Relaxed surfaces of MgCdNiIr5B2 (P42/mnm)

Miller indices refer to the conventional cell with roughly a = 9.4 Å, c = 5.8 Å. A slab's termination, or an adsorbate's site, needn't be the most stable one. Unless it was free, the lattice is the bulk crystal's, which may come from another functional.

A (100) slab (16 B, 8 Cd, 40 Ir, 8 Mg and 8 Ni atoms, net moment 11.1 μB), relaxed in r2SCAN with the first 44 atoms held:
80
Lattice="5.7918 0 0 0 9.4464 0 0 0 32.8352" pbc="T T F"
Cd 0 3.042 11.466
Mg 2.896 3.052 11.476
B 0 5.957 11.913
B 2.896 5.887 11.983
Ir 1.452 7.424 12.495
Ir 4.34 7.424 12.495
Ni 0 0 13.147
Ni 2.896 0 13.147
Ir 1.444 4.723 13.147
Ir 4.348 4.723 13.147
Ir 1.452 2.022 13.798
Ir 4.34 2.022 13.798
B 2.896 3.56 14.31
B 0 3.49 14.38
Cd 0 6.404 14.827
Mg 2.896 6.394 14.818
Ir 1.444 8.795 15.169
Ir 4.347 8.795 15.169
Ir 1.452 4.072 15.848
Ir 4.34 4.072 15.848
Mg 0 1.671 16.199
Cd 2.896 1.681 16.189
B 2.896 8.213 16.636
B 0 8.283 16.706
Ir 1.444 6.745 17.219
Ir 4.347 6.745 17.219
Ir 1.452 0 17.87
Ir 4.339 0 17.87
Ni 0 4.723 17.87
Ni 2.896 4.723 17.87
Ir 1.444 2.701 18.521
Ir 4.347 2.701 18.521
B 0 1.163 19.033
B 2.896 1.234 19.103
Mg 0 7.775 19.541
Cd 2.896 7.766 19.551
Ir 1.452 5.374 19.892
Ir 4.34 5.374 19.892
Ir 1.444 0.651 20.571
Ir 4.347 0.651 20.571
Cd 0 3.042 20.912
Mg 2.896 3.052 20.922
B 2.896 5.887 21.43
B 0 5.957 21.36
B 2.896 8.11 7.653
B 0 8.151 7.698
Ir 1.427 6.744 7.98
Ir 4.365 6.744 7.98
Ir 1.454 0.084 8.327
Ir 4.338 0.084 8.327
Ni 0 4.666 8.419
Ni 2.896 4.662 8.433
Ir 1.448 2.723 9.172
Ir 4.344 2.723 9.172
B 0 1.213 9.522
B 2.896 1.265 9.564
Mg 0 7.876 10.179
Cd 2.896 7.871 10.179
Ir 1.465 5.415 10.436
Ir 4.327 5.415 10.436
Ir 1.448 0.667 11.107
Ir 4.344 0.667 11.107
Ir 1.46 7.382 21.967
Ir 4.332 7.382 21.967
Ni 0 9.404 22.535
Ir 1.423 4.729 22.603
Ir 4.369 4.729 22.603
Ni 2.896 9.391 22.655
Ir 1.459 1.987 23.088
Ir 4.333 1.987 23.088
B 2.896 3.488 23.694
B 0 3.457 23.814
Mg 2.896 6.373 24.314
Ir 1.298 8.616 24.445
Ir 4.493 8.616 24.445
Cd 0 6.231 25.123
Ir 1.501 3.817 25.223
Ir 4.291 3.817 25.223
Mg 0 1.437 25.408
Cd 2.896 1.197 25.525

A (110) slab (16 B, 8 Cd, 40 Ir, 8 Mg and 8 Ni atoms, net moment 11.9 μB), relaxed in r2SCAN:
80
Lattice="5.7918 0 0 0 13.3592 0 0 0 27.7392" pbc="T T F"
Ni 0 3.164 7.469
Ni 2.896 3.19 7.463
B 2.896 13.072 7.866
Cd 2.896 6.82 8.051
Ir 1.479 1.21 8.167
Ir 4.312 1.21 8.167
B 0 13.103 8.208
Mg 0 6.777 8.287
Ir 1.476 11.721 8.409
Ir 4.316 11.721 8.409
Ir 1.452 4.436 9.039
Ir 4.34 4.436 9.039
Ir 1.47 9.176 9.125
Ir 4.322 9.176 9.125
Cd 0 2.397 10.417
B 0 8.376 10.432
Mg 2.896 2.38 10.479
B 2.896 4.994 10.54
B 0 5.082 10.542
B 2.896 8.464 10.482
Ir 1.452 0.009 10.563
Ir 4.34 0.009 10.563
Ir 1.461 6.719 10.568
Ir 4.331 6.719 10.568
Cd 0 10.999 10.727
Mg 2.896 11.023 10.756
Ir 1.44 4.319 11.969
Ir 4.352 4.319 11.969
Ir 1.437 9.017 12.033
Ir 4.355 9.017 12.033
B 2.896 0.063 12.1
B 0 0.065 12.166
Ir 1.444 1.516 12.874
Ir 4.348 1.516 12.874
Mg 0 6.717 12.905
Cd 2.896 6.728 12.923
Ir 1.444 11.985 12.959
Ir 4.348 11.985 12.959
Ni 0 3.381 13.876
Ni 2.896 3.384 13.883
Ni 0 10.061 13.863
Ni 2.896 10.063 13.856
Mg 0 0.038 14.834
Cd 2.896 0.049 14.816
Ir 1.444 5.305 14.78
Ir 4.348 5.305 14.78
Ir 1.444 8.196 14.865
Ir 4.348 8.196 14.865
B 0 6.745 15.573
B 2.896 6.743 15.639
Ir 1.437 2.338 15.706
Ir 4.355 2.338 15.706
Ir 1.44 10.999 15.77
Ir 4.352 10.999 15.77
Cd 0 4.32 17.012
Mg 2.896 4.343 16.983
Ir 1.461 0.04 17.171
Ir 4.331 0.04 17.171
Ir 1.452 6.689 17.176
Ir 4.34 6.689 17.176
B 2.896 11.673 17.199
B 0 11.762 17.197
B 0 1.697 17.307
B 2.896 1.784 17.257
Cd 0 9.077 17.322
Mg 2.896 9.059 17.261
Ir 1.47 2.497 18.614
Ir 4.322 2.497 18.614
Ir 1.452 11.115 18.7
Ir 4.34 11.115 18.7
Ir 1.476 5.041 19.33
Ir 4.316 5.041 19.33
Mg 0 0.098 19.453
B 0 6.423 19.532
Ir 1.479 7.89 19.572
Ir 4.312 7.89 19.572
Cd 2.896 0.141 19.688
B 2.896 6.392 19.874
Ni 0 9.844 20.27
Ni 2.896 9.869 20.276

A (110) slab with H2O added as an adsorbate (16 B, 8 Cd, 2 H, 40 Ir, 8 Mg, 8 Ni and 1 O atoms, net moment 11.9 μB), relaxed in r2SCAN with the first 54 atoms held:
83
Lattice="5.7918 0 0 0 13.3592 0 0 0 27.7392" pbc="T T F"
Ni 0 3.164 6.219
Ni 2.896 3.19 6.213
B 2.896 13.072 6.616
Cd 2.896 6.82 6.801
Ir 1.479 1.21 6.917
Ir 4.312 1.21 6.917
Mg 0 6.777 7.037
B 0 13.103 6.958
Ir 1.476 11.721 7.159
Ir 4.316 11.721 7.159
Ir 1.452 4.436 7.789
Ir 4.34 4.436 7.789
Ir 1.47 9.176 7.875
Ir 4.322 9.176 7.875
Cd 0 2.397 9.167
Mg 2.896 2.38 9.229
B 0 8.376 9.182
B 2.896 8.464 9.232
Ir 1.452 0.009 9.313
Ir 4.34 0.009 9.313
B 2.896 4.994 9.29
B 0 5.082 9.292
Ir 1.461 6.719 9.318
Ir 4.331 6.719 9.318
Cd 0 10.999 9.477
Mg 2.896 11.023 9.506
Ir 1.44 4.319 10.719
Ir 4.352 4.319 10.719
B 2.896 0.063 10.85
Ir 1.437 9.017 10.783
Ir 4.355 9.017 10.783
B 0 0.065 10.916
Ir 1.444 1.516 11.624
Ir 4.348 1.516 11.624
Mg 0 6.717 11.655
Cd 2.896 6.728 11.673
Ir 1.444 11.985 11.709
Ir 4.348 11.985 11.709
Ni 0 3.381 12.626
Ni 2.896 3.384 12.633
Ni 0 10.061 12.613
Ni 2.896 10.063 12.606
Ir 1.444 5.305 13.53
Ir 4.348 5.305 13.53
Mg 0 0.038 13.584
Cd 2.896 0.049 13.566
Ir 1.444 8.196 13.615
Ir 4.348 8.196 13.615
B 0 6.745 14.323
B 2.896 6.743 14.389
Ir 1.437 2.338 14.456
Ir 4.355 2.338 14.456
Ir 1.44 10.999 14.52
Ir 4.352 10.999 14.52
Cd 5.791 4.314 15.744
Mg 2.896 4.36 15.732
Ir 1.453 0.04 15.932
Ir 4.34 0.039 15.932
Ir 1.441 6.691 15.93
Ir 4.351 6.691 15.93
B 2.895 11.665 15.948
B 0.001 11.756 15.943
B 5.791 1.695 16.048
B 2.897 1.773 15.987
Mg 2.896 9.045 16.056
Cd 0 9.081 16.066
Ir 1.48 2.519 17.353
Ir 4.311 2.516 17.356
Ir 1.445 11.11 17.449
Ir 4.346 11.113 17.45
B 0 6.449 17.899
Ir 1.48 5.023 18.078
Ir 4.311 5.022 18.078
Mg 0.005 0.192 18.254
Ir 1.494 7.862 18.343
Ir 4.297 7.859 18.344
Cd 2.891 0.141 18.393
B 2.895 6.365 18.703
Ni 5.786 9.792 18.986
Ni 2.901 9.858 19.004
O 5.746 13.197 20.299
H 5.514 12.253 20.371
H 5.168 0.328 20.895

A (110) slab (16 B, 8 Cd, 40 Ir, 8 Mg and 8 Ni atoms, net moment 12 μB), relaxed in r2SCAN with the first 54 atoms held:
80
Lattice="5.7918 0 0 0 13.3592 0 0 0 27.7392" pbc="T T F"
Ni 0 3.164 6.219
Ni 2.896 3.19 6.213
B 2.896 13.072 6.616
Cd 2.896 6.82 6.801
Ir 1.479 1.21 6.917
Ir 4.312 1.21 6.917
Mg 0 6.777 7.037
B 0 13.103 6.958
Ir 1.476 11.721 7.159
Ir 4.316 11.721 7.159
Ir 1.452 4.436 7.789
Ir 4.34 4.436 7.789
Ir 1.47 9.176 7.875
Ir 4.322 9.176 7.875
Cd 0 2.397 9.167
Mg 2.896 2.38 9.229
B 0 8.376 9.182
B 2.896 8.464 9.232
Ir 1.452 0.009 9.313
Ir 4.34 0.009 9.313
B 2.896 4.994 9.29
B 0 5.082 9.292
Ir 1.461 6.719 9.318
Ir 4.331 6.719 9.318
Cd 0 10.999 9.477
Mg 2.896 11.023 9.506
Ir 1.44 4.319 10.719
Ir 4.352 4.319 10.719
B 2.896 0.063 10.85
Ir 1.437 9.017 10.783
Ir 4.355 9.017 10.783
B 0 0.065 10.916
Ir 1.444 1.516 11.624
Ir 4.348 1.516 11.624
Mg 0 6.717 11.655
Cd 2.896 6.728 11.673
Ir 1.444 11.985 11.709
Ir 4.348 11.985 11.709
Ni 0 3.381 12.626
Ni 2.896 3.384 12.633
Ni 0 10.061 12.613
Ni 2.896 10.063 12.606
Ir 1.444 5.305 13.53
Ir 4.348 5.305 13.53
Mg 0 0.038 13.584
Cd 2.896 0.049 13.566
Ir 1.444 8.196 13.615
Ir 4.348 8.196 13.615
B 0 6.745 14.323
B 2.896 6.743 14.389
Ir 1.437 2.338 14.456
Ir 4.355 2.338 14.456
Ir 1.44 10.999 14.52
Ir 4.352 10.999 14.52
Cd 0 4.309 15.748
Mg 2.896 4.352 15.736
Ir 1.463 0.041 15.92
Ir 4.329 0.04 15.922
Ir 1.441 6.687 15.928
Ir 4.351 6.687 15.929
B 5.79 11.76 15.94
B 0 1.687 16.049
B 2.895 1.775 15.998
B 2.898 11.662 15.953
Mg 2.896 9.044 16.057
Cd 0 9.082 16.074
Ir 1.473 2.5 17.367
Ir 4.318 2.499 17.366
Ir 1.443 11.128 17.451
Ir 4.347 11.121 17.458
B 5.788 6.442 17.926
Ir 1.482 5.018 18.075
Ir 4.309 5.016 18.075
Mg 5.791 0.117 18.202
Ir 1.49 7.857 18.342
Ir 4.301 7.866 18.342
Cd 2.895 0.136 18.441
B 2.899 6.368 18.694
Ni 0.013 9.807 19.003
Ni 2.883 9.857 19.004

A (110) slab with NH3 added as an adsorbate (16 B, 8 Cd, 3 H, 40 Ir, 8 Mg, 1 N and 8 Ni atoms, net moment 12.2 μB), relaxed in r2SCAN with the first 54 atoms held:
84
Lattice="5.7918 0 0 0 13.3592 0 0 0 27.7392" pbc="T T F"
Ni 0 3.164 6.219
Ni 2.896 3.19 6.213
B 2.896 13.072 6.616
Cd 2.896 6.82 6.801
Ir 1.479 1.21 6.917
Ir 4.312 1.21 6.917
Mg 0 6.777 7.037
B 0 13.103 6.958
Ir 1.476 11.721 7.159
Ir 4.316 11.721 7.159
Ir 1.452 4.436 7.789
Ir 4.34 4.436 7.789
Ir 1.47 9.176 7.875
Ir 4.322 9.176 7.875
Cd 0 2.397 9.167
Mg 2.896 2.38 9.229
B 0 8.376 9.182
B 2.896 8.464 9.232
Ir 1.452 0.009 9.313
Ir 4.34 0.009 9.313
B 2.896 4.994 9.29
B 0 5.082 9.292
Ir 1.461 6.719 9.318
Ir 4.331 6.719 9.318
Cd 0 10.999 9.477
Mg 2.896 11.023 9.506
Ir 1.44 4.319 10.719
Ir 4.352 4.319 10.719
B 2.896 0.063 10.85
Ir 1.437 9.017 10.783
Ir 4.355 9.017 10.783
B 0 0.065 10.916
Ir 1.444 1.516 11.624
Ir 4.348 1.516 11.624
Mg 0 6.717 11.655
Cd 2.896 6.728 11.673
Ir 1.444 11.985 11.709
Ir 4.348 11.985 11.709
Ni 0 3.381 12.626
Ni 2.896 3.384 12.633
Ni 0 10.061 12.613
Ni 2.896 10.063 12.606
Ir 1.444 5.305 13.53
Ir 4.348 5.305 13.53
Mg 0 0.038 13.584
Cd 2.896 0.049 13.566
Ir 1.444 8.196 13.615
Ir 4.348 8.196 13.615
B 0 6.745 14.323
B 2.896 6.743 14.389
Ir 1.437 2.338 14.456
Ir 4.355 2.338 14.456
Ir 1.44 10.999 14.52
Ir 4.352 10.999 14.52
Mg 2.896 4.331 15.701
Cd 0.001 4.333 15.783
Ir 1.463 0.037 15.927
Ir 4.328 0.038 15.926
Ir 1.464 6.686 15.929
Ir 4.329 6.686 15.928
B 2.896 1.773 16.005
Mg 2.896 9.067 15.975
B 2.894 11.669 15.974
B 0.001 11.753 15.955
B 0 1.696 16.056
Cd 0.001 9.065 16.059
Ir 1.467 2.516 17.367
Ir 4.325 2.518 17.367
Ir 1.437 11.08 17.447
Ir 4.355 11.082 17.443
B 2.898 6.542 17.888
Ir 1.472 5.045 18.09
Ir 4.324 5.047 18.089
Mg 0 0.102 18.185
Ir 1.408 7.947 18.317
Ir 4.39 7.95 18.313
Cd 2.895 0.138 18.425
B 0.004 6.415 18.537
Ni 2.903 9.837 19.034
Ni 5.781 9.928 19.228
N 0.011 9.755 21.239
H 5.676 8.767 21.44
H 0.896 10.043 21.643
H 5.059 10.268 21.7

A (110) slab with NH3 added as an adsorbate (16 B, 8 Cd, 3 H, 40 Ir, 8 Mg, 1 N and 8 Ni atoms, net moment 11.6 μB), relaxed in r2SCAN with the first 54 atoms held:
84
Lattice="5.7918 0 0 0 13.3592 0 0 0 27.7392" pbc="T T F"
Ni 0 3.164 6.219
Ni 2.896 3.19 6.213
B 2.896 13.072 6.616
Cd 2.896 6.82 6.801
Ir 1.479 1.21 6.917
Ir 4.312 1.21 6.917
Mg 0 6.777 7.037
B 0 13.103 6.958
Ir 1.476 11.721 7.159
Ir 4.316 11.721 7.159
Ir 1.452 4.436 7.789
Ir 4.34 4.436 7.789
Ir 1.47 9.176 7.875
Ir 4.322 9.176 7.875
Cd 0 2.397 9.167
Mg 2.896 2.38 9.229
B 0 8.376 9.182
B 2.896 8.464 9.232
Ir 1.452 0.009 9.313
Ir 4.34 0.009 9.313
B 2.896 4.994 9.29
B 0 5.082 9.292
Ir 1.461 6.719 9.318
Ir 4.331 6.719 9.318
Cd 0 10.999 9.477
Mg 2.896 11.023 9.506
Ir 1.44 4.319 10.719
Ir 4.352 4.319 10.719
B 2.896 0.063 10.85
Ir 1.437 9.017 10.783
Ir 4.355 9.017 10.783
B 0 0.065 10.916
Ir 1.444 1.516 11.624
Ir 4.348 1.516 11.624
Mg 0 6.717 11.655
Cd 2.896 6.728 11.673
Ir 1.444 11.985 11.709
Ir 4.348 11.985 11.709
Ni 0 3.381 12.626
Ni 2.896 3.384 12.633
Ni 0 10.061 12.613
Ni 2.896 10.063 12.606
Ir 1.444 5.305 13.53
Ir 4.348 5.305 13.53
Mg 0 0.038 13.584
Cd 2.896 0.049 13.566
Ir 1.444 8.196 13.615
Ir 4.348 8.196 13.615
B 0 6.745 14.323
B 2.896 6.743 14.389
Ir 1.437 2.338 14.456
Ir 4.355 2.338 14.456
Ir 1.44 10.999 14.52
Ir 4.352 10.999 14.52
Cd 0 4.31 15.741
Mg 2.896 4.347 15.716
Ir 1.464 0.042 15.925
Ir 4.328 0.042 15.925
Ir 1.447 6.688 15.93
Ir 4.345 6.688 15.93
B 0 11.765 15.933
B 0 1.689 16.045
B 2.896 1.78 16.003
Mg 2.896 9.048 16.038
B 2.896 11.658 15.956
Cd 0 9.076 16.066
Ir 1.473 2.502 17.369
Ir 4.319 2.502 17.369
Ir 1.435 11.122 17.453
Ir 4.357 11.122 17.453
B 0 6.421 17.952
Ir 1.514 5.023 18.053
Ir 4.277 5.023 18.053
Mg 0 0.11 18.2
Ir 1.534 7.821 18.34
Ir 4.258 7.821 18.34
Cd 2.896 0.128 18.443
Ni 0 9.696 18.942
Ni 2.896 9.818 18.967
B 2.896 6.291 19.096
N 2.896 6.149 20.724
H 2.896 5.168 21
H 2.068 6.608 21.1
H 3.724 6.608 21.1

A (110) slab (16 B, 8 Cd, 40 Ir, 8 Mg and 8 Ni atoms, net moment 12.3 μB), relaxed in r2SCAN with the first 54 atoms held:
80
Lattice="5.7918 0 0 0 13.3592 0 0 0 27.7392" pbc="T T F"
Ni 0 3.164 6.219
Ni 2.896 3.19 6.213
B 2.896 13.072 6.616
Cd 2.896 6.82 6.801
Ir 1.479 1.21 6.917
Ir 4.312 1.21 6.917
Mg 0 6.777 7.037
B 0 13.103 6.958
Ir 1.476 11.721 7.159
Ir 4.316 11.721 7.159
Ir 1.452 4.436 7.789
Ir 4.34 4.436 7.789
Ir 1.47 9.176 7.875
Ir 4.322 9.176 7.875
Cd 0 2.397 9.167
Mg 2.896 2.38 9.229
B 0 8.376 9.182
B 2.896 8.464 9.232
Ir 1.452 0.009 9.313
Ir 4.34 0.009 9.313
B 2.896 4.994 9.29
B 0 5.082 9.292
Ir 1.461 6.719 9.318
Ir 4.331 6.719 9.318
Cd 0 10.999 9.477
Mg 2.896 11.023 9.506
Ir 1.44 4.319 10.719
Ir 4.352 4.319 10.719
B 2.896 0.063 10.85
Ir 1.437 9.017 10.783
Ir 4.355 9.017 10.783
B 0 0.065 10.916
Ir 1.444 1.516 11.624
Ir 4.348 1.516 11.624
Mg 0 6.717 11.655
Cd 2.896 6.728 11.673
Ir 1.444 11.985 11.709
Ir 4.348 11.985 11.709
Ni 0 3.381 12.626
Ni 2.896 3.384 12.633
Ni 0 10.061 12.613
Ni 2.896 10.063 12.606
Ir 1.444 5.305 13.53
Ir 4.348 5.305 13.53
Mg 0 0.038 13.584
Cd 2.896 0.049 13.566
Ir 1.444 8.196 13.615
Ir 4.348 8.196 13.615
B 0 6.745 14.323
B 2.896 6.743 14.389
Ir 1.437 2.338 14.456
Ir 4.355 2.338 14.456
Ir 1.44 10.999 14.52
Ir 4.352 10.999 14.52
Mg 2.896 4.329 15.697
Cd 0 4.331 15.786
Ir 1.459 0.039 15.92
Ir 4.334 0.039 15.919
Ir 1.46 6.691 15.934
Ir 4.331 6.692 15.936
B 2.896 11.681 15.94
B 2.897 1.77 15.994
Mg 2.897 9.068 15.986
B 5.791 11.746 15.957
B 0.001 1.696 16.051
Cd 0 9.068 16.119
Ir 1.469 2.501 17.368
Ir 4.325 2.499 17.368
Ir 1.475 11.121 17.452
Ir 4.323 11.126 17.456
B 2.897 6.458 17.773
Ir 1.462 5.007 18.096
Ir 4.329 5.005 18.098
Mg 0.001 0.102 18.2
Cd 2.898 0.152 18.435
Ir 4.373 7.849 18.37
Ir 1.429 7.851 18.364
B 0 6.345 18.642
Ni 0.005 9.847 19.002
Ni 2.895 9.791 18.998
